Relaxed structures from a DFT study of CH3CH(CH2)NCH adsorbed on Al/Co-terminated CoAl(110)

They can include metastable forms and reference structures, such as a clean host or a free molecule. Learned potentials proposed many of the starting structures, and made any amorphous part.

A slab (Al32C4Co32H7N), relaxed in rev-vdW-DF2 with the first 32 atoms held:
76
Lattice="9.8332 0 0 -3.2777 9.2708 0 0 0 22.5" pbc="T T F"
Al 0 0 6
Co 2.458 0 6
Al 4.917 0 6
Co 7.375 0 6
Co -0.819 2.318 6
Al 1.639 2.318 6
Co 4.097 2.318 6
Al 6.555 2.318 6
Al -1.639 4.635 6
Co 0.819 4.635 6
Al 3.278 4.635 6
Co 5.736 4.635 6
Co -2.458 6.953 6
Al 0 6.953 6
Co 2.458 6.953 6
Al 4.917 6.953 6
Co 0.819 1.159 8.007
Al 3.278 1.159 8.007
Co 5.736 1.159 8.007
Al 8.194 1.159 8.007
Al 0 3.477 8.007
Co 2.458 3.477 8.007
Al 4.917 3.477 8.007
Co 7.375 3.477 8.007
Co -0.819 5.794 8.007
Al 1.639 5.794 8.007
Co 4.097 5.794 8.007
Al 6.555 5.794 8.007
Al -1.639 8.112 8.007
Co 0.819 8.112 8.007
Al 3.278 8.112 8.007
Co 5.736 8.112 8.007
Al 0.002 0.016 10.016
Co 7.37 0.002 10.004
Co -0.822 2.331 9.996
Al 1.636 2.309 9.986
Co 4.099 2.31 9.999
Al 6.552 2.324 10.011
Co 0.813 4.634 9.998
Al 3.296 4.628 10.037
Al 8.185 4.632 10.012
Co 5.721 4.652 10.019
Al 0.001 6.944 10.011
Co 2.456 6.947 10.019
Co -2.457 6.952 9.992
Al 4.914 6.96 10.013
Co -0.8 9.257 10.018
Al 1.635 9.267 10.039
Co 0.832 1.223 11.942
Co 5.753 1.193 11.945
Co 2.421 3.378 11.917
Co 7.354 3.483 11.94
Co 5.76 8.124 11.918
Al 1.725 5.648 12.023
Co -0.847 5.886 12.008
Co 4.183 5.861 12.024
Co 0.721 8.051 12.028
Al 8.219 1.186 12.116
Al 4.884 3.489 12.123
Al 6.6 5.803 12.119
Al -1.708 8.192 12.111
Al 3.265 8.152 12.073
Al 3.296 1.128 12.154
Al -0.036 3.524 12.158
C -0.08 6.808 13.503
N 1.3 6.802 13.477
H 4.061 5.963 13.914
C 3.672 7.025 13.852
H -0.549 7.145 14.444
H 4.421 7.611 14.406
C 2.286 7.089 14.543
H 2.161 9.257 14.613
H 2.195 6.246 15.258
C 2.044 8.393 15.289
H 1.03 8.427 15.715
H 2.765 8.491 16.114

A slab (Al32C4Co32H7N), relaxed in rev-vdW-DF2 with the first 32 atoms held:
76
Lattice="9.8332 0 0 -3.2777 9.2708 0 0 0 22.5" pbc="T T F"
Al 0 0 6
Co 2.458 0 6
Al 4.917 0 6
Co 7.375 0 6
Co -0.819 2.318 6
Al 1.639 2.318 6
Co 4.097 2.318 6
Al 6.555 2.318 6
Al -1.639 4.635 6
Co 0.819 4.635 6
Al 3.278 4.635 6
Co 5.736 4.635 6
Co -2.458 6.953 6
Al 0 6.953 6
Co 2.458 6.953 6
Al 4.917 6.953 6
Co 0.819 1.159 8.007
Al 3.278 1.159 8.007
Co 5.736 1.159 8.007
Al 8.194 1.159 8.007
Al 0 3.477 8.007
Co 2.458 3.477 8.007
Al 4.917 3.477 8.007
Co 7.375 3.477 8.007
Co -0.819 5.794 8.007
Al 1.639 5.794 8.007
Co 4.097 5.794 8.007
Al 6.555 5.794 8.007
Al -1.639 8.112 8.007
Co 0.819 8.112 8.007
Al 3.278 8.112 8.007
Co 5.736 8.112 8.007
Co 2.454 0.003 10.003
Al 4.918 0.016 10.018
Al 1.635 2.324 10.008
Co 4.094 2.331 9.997
Al 6.553 2.308 9.985
Co 9.015 2.31 10
Al -1.621 4.628 10.037
Al 3.268 4.632 10.014
Co 5.729 4.633 9.998
Co 0.805 4.652 10.019
Al 4.917 6.944 10.009
Co 7.373 6.948 10.018
Al -0.002 6.961 10.011
Co 2.459 6.952 9.992
Co 4.117 9.257 10.02
Al 6.552 9.268 10.04
Co 0.841 1.197 11.944
Co 5.752 1.224 11.943
Co 7.337 3.372 11.916
Co 2.435 3.479 11.94
Co 0.84 8.119 11.922
Al 6.646 5.641 12.02
Co -0.732 5.867 12.02
Co 4.07 5.889 12.009
Co 5.64 8.043 12.025
Al 3.305 1.184 12.12
Al -0.035 3.491 12.122
Al 1.685 5.801 12.121
Al -1.656 8.16 12.073
Al 3.208 8.193 12.111
Al 8.22 1.123 12.165
Al 4.878 3.525 12.157
C 4.839 6.816 13.504
N 6.219 6.795 13.471
C -1.242 7.037 13.847
H -0.874 5.971 13.937
H 4.382 7.166 14.447
H -0.495 7.624 14.401
C 7.199 7.123 14.525
H -2.809 8.157 14.875
H 7.196 5.109 15.334
C 7.05 6.142 15.689
H 6.05 6.217 16.144
H -2.033 6.358 16.462

A slab (Al32C4Co32H7N), relaxed in rev-vdW-DF2 with the first 32 atoms held:
76
Lattice="9.8332 0 0 -3.2777 9.2708 0 0 0 22.5" pbc="T T F"
Al 0 0 6
Co 2.458 0 6
Al 4.917 0 6
Co 7.375 0 6
Co -0.819 2.318 6
Al 1.639 2.318 6
Co 4.097 2.318 6
Al 6.555 2.318 6
Al -1.639 4.635 6
Co 0.819 4.635 6
Al 3.278 4.635 6
Co 5.736 4.635 6
Co -2.458 6.953 6
Al 0 6.953 6
Co 2.458 6.953 6
Al 4.917 6.953 6
Co 0.819 1.159 8.007
Al 3.278 1.159 8.007
Co 5.736 1.159 8.007
Al 8.194 1.159 8.007
Al 0 3.477 8.007
Co 2.458 3.477 8.007
Al 4.917 3.477 8.007
Co 7.375 3.477 8.007
Co -0.819 5.794 8.007
Al 1.639 5.794 8.007
Co 4.097 5.794 8.007
Al 6.555 5.794 8.007
Al -1.639 8.112 8.007
Co 0.819 8.112 8.007
Al 3.278 8.112 8.007
Co 5.736 8.112 8.007
Co 2.479 0.004 9.989
Al 4.922 -0.001 10.037
Al 9.809 0.017 9.999
Co -0.811 2.323 10.012
Al 1.629 2.315 10.037
Co 4.099 2.317 9.983
Al 6.55 2.322 10.016
Al -1.637 4.63 10.036
Co 0.804 4.644 10.026
Al 3.285 4.631 10.008
Co 5.737 4.634 9.985
Al 0.008 6.948 9.993
Co 7.378 6.931 9.99
Co 2.445 6.966 10.028
Al 4.917 6.963 10.039
Co 4.095 9.261 10.012
Co 2.47 3.473 11.94
Co 4.104 5.785 11.941
Al -1.723 8.172 11.852
Co 0.755 1.126 12.032
Co 5.721 1.173 11.958
Co 7.356 3.487 11.958
Co 5.745 8.187 12.034
Al 3.281 1.194 12.053
Al 8.126 1.209 12.086
Al 0 3.481 12.14
Al 4.912 3.479 12.146
Al 1.724 5.733 12.09
Al 6.523 5.779 12.064
Co -0.782 5.865 12.053
Co 0.767 8.05 12.063
Al 3.275 8.111 12.141
N -0.689 7.441 13.345
C 0.405 6.644 13.481
C -2.708 8.854 13.672
H 0.601 0.655 14.006
H 6.116 8.489 14.001
C -1.594 8.043 14.401
H 0.75 6.389 14.495
H 2.959 0.461 14.87
H -2.06 7.179 14.906
C -0.785 8.875 15.38
H 0.012 8.279 15.848
H -1.446 9.259 16.17

A slab (Al32C4Co32H7N), relaxed in rev-vdW-DF2 with the first 32 atoms held:
76
Lattice="9.8332 0 0 -3.2777 9.2708 0 0 0 22.5" pbc="T T F"
Al 0 0 6
Co 2.458 0 6
Al 4.917 0 6
Co 7.375 0 6
Co -0.819 2.318 6
Al 1.639 2.318 6
Co 4.097 2.318 6
Al 6.555 2.318 6
Al -1.639 4.635 6
Co 0.819 4.635 6
Al 3.278 4.635 6
Co 5.736 4.635 6
Co -2.458 6.953 6
Al 0 6.953 6
Co 2.458 6.953 6
Al 4.917 6.953 6
Co 0.819 1.159 8.007
Al 3.278 1.159 8.007
Co 5.736 1.159 8.007
Al 8.194 1.159 8.007
Al 0 3.477 8.007
Co 2.458 3.477 8.007
Al 4.917 3.477 8.007
Co 7.375 3.477 8.007
Co -0.819 5.794 8.007
Al 1.639 5.794 8.007
Co 4.097 5.794 8.007
Al 6.555 5.794 8.007
Al -1.639 8.112 8.007
Co 0.819 8.112 8.007
Al 3.278 8.112 8.007
Co 5.736 8.112 8.007
Al 9.82 0.014 10.037
Co -0.798 2.31 10.019
Al 1.647 2.318 10.012
Co 4.101 2.314 10.003
Al 6.562 2.316 10.009
Co 0.818 4.635 9.992
Al 3.292 4.643 10.017
Co 5.75 4.637 9.997
Al 8.194 4.625 10.013
Al 4.908 6.947 9.985
Co 7.375 6.945 9.997
Al -0.009 6.951 10.009
Co 2.439 6.968 10.02
Co -0.823 9.267 10.018
Al 1.637 9.267 10.04
Co 4.089 9.27 10
Co 5.765 1.191 11.944
Co 2.46 3.5 11.92
Co 7.386 3.456 11.939
Co 4.153 5.83 11.942
Co 5.651 8.041 11.917
Co 0.859 1.264 12.021
Co -0.721 5.798 12.007
Co 0.787 7.999 12.025
Al -1.813 8.145 12.02
Al 8.219 1.131 12.122
Al 3.328 1.16 12.075
Al -0.008 3.522 12.121
Al 4.931 3.509 12.12
Al 1.737 5.756 12.111
Al 6.612 5.774 12.157
Al 3.236 8.124 12.165
C -0.103 6.83 13.502
N -0.583 8.124 13.47
C 2.128 1.168 13.849
H 1.001 1.163 13.939
H 2.435 2.068 14.402
H 0.382 6.515 14.444
C -0.607 9.154 14.526
H 3.702 0.063 14.882
H -2.508 8.474 15.322
C -1.488 8.682 15.683
H -1.086 7.765 16.14
H 1.737 0.189 16.458

A slab (Al32C4Co32H7N), relaxed in rev-vdW-DF2 with the first 32 atoms held:
76
Lattice="9.8332 0 0 -3.2777 9.2708 0 0 0 22.5" pbc="T T F"
Al 0 0 6
Co 2.458 0 6
Al 4.917 0 6
Co 7.375 0 6
Co -0.819 2.318 6
Al 1.639 2.318 6
Co 4.097 2.318 6
Al 6.555 2.318 6
Al -1.639 4.635 6
Co 0.819 4.635 6
Al 3.278 4.635 6
Co 5.736 4.635 6
Co -2.458 6.953 6
Al 0 6.953 6
Co 2.458 6.953 6
Al 4.917 6.953 6
Co 0.819 1.159 8.007
Al 3.278 1.159 8.007
Co 5.736 1.159 8.007
Al 8.194 1.159 8.007
Al 0 3.477 8.007
Co 2.458 3.477 8.007
Al 4.917 3.477 8.007
Co 7.375 3.477 8.007
Co -0.819 5.794 8.007
Al 1.639 5.794 8.007
Co 4.097 5.794 8.007
Al 6.555 5.794 8.007
Al -1.639 8.112 8.007
Co 0.819 8.112 8.007
Al 3.278 8.112 8.007
Co 5.736 8.112 8.007
Co -0.8 2.325 10.022
Al 1.63 2.304 9.994
Co 4.1 2.311 9.992
Al 6.571 2.314 10.009
Co 0.828 4.625 10.046
Al 3.276 4.625 10.036
Co 5.719 4.643 10.021
Al 8.19 4.644 10.009
Co 2.469 6.936 10.012
Al -0.004 6.955 9.995
Co 7.362 6.959 9.999
Co -0.829 9.269 9.985
Al 1.66 9.267 9.991
Co 4.123 9.269 9.994
Al 6.555 9.266 10.002
Al 4.911 6.936 10.065
Co 5.809 1.125 11.932
Co 2.535 3.271 11.94
Co 7.397 3.473 11.928
Co -0.831 5.826 11.912
Co 0.849 8.116 11.891
Co 0.899 1.161 12.009
Co 5.784 8.148 11.954
Al 3.396 1.07 12.081
Al 4.982 3.394 12.111
Co 4.052 5.655 12.072
Al 1.615 5.842 12.122
Al 6.549 5.791 12.129
Al -1.597 8.119 12.145
Al 3.322 8.113 12.064
Al 8.26 1.194 12.168
Al -0.04 3.568 12.225
C 1.708 2.118 13.454
N 1.418 3.468 13.552
C 2.696 5.583 13.909
H 3.822 5.507 13.987
H 2.249 1.704 14.33
H 2.449 6.502 14.464
C 2.056 4.344 14.582
H 2.845 3.723 15.049
H 0.238 5.369 15.176
C 1.018 4.737 15.63
H 0.536 3.844 16.055
H 1.494 5.3 16.447
